Relaxed crystal structures

PbO2 (P42/mnm), no spin, relaxed in r2SCAN:
{"group": "P4_2/mnm", "cell": {"a": 4.985, "c": 3.405}, "sites": [["Pb", "2a", 0, 0, 0], ["O", "4f", 0.3073, 0.3073, 0]]}
